Relaxed crystal structures

Y4Al2O9 (P21/c), relaxed in HSE06:
{"group": "P2_1/c", "cell": {"a": 7.363, "b": 10.452, "c": 11.131, "beta": 108.53}, "sites": [["Y", "4e", 0.0228, 0.0959, 0.3054], ["Y", "4e", 0.1618, 0.6218, 0.5834], ["Y", "4e", 0.3394, 0.127, 0.9382], ["Y", "4e", 0.4764, 0.6095, 0.215], ["Al", "4e", 0.2175, 0.1796, 0.6279], ["Al", "4e", 0.3461, 0.6773, 0.8857], ["O", "4e", 0.0741, 0.234, 0.4807], ["O", "4e", 0.0773, 0.5055, 0.3935], ["O", "4e", 0.2121, 0.017, 0.6548], ["O", "4e", 0.2107, 0.7371, 0.2523], ["O", "4e", 0.231, 0.2388, 0.2688], ["O", "4e", 0.3039, 0.518, 0.8389], ["O", "4e", 0.3628, 0.7303, 0.0378], ["O", "4e", 0.4335, 0.2397, 0.6164], ["O", "4e", 0.4352, 0.5077, 0.6075]]}
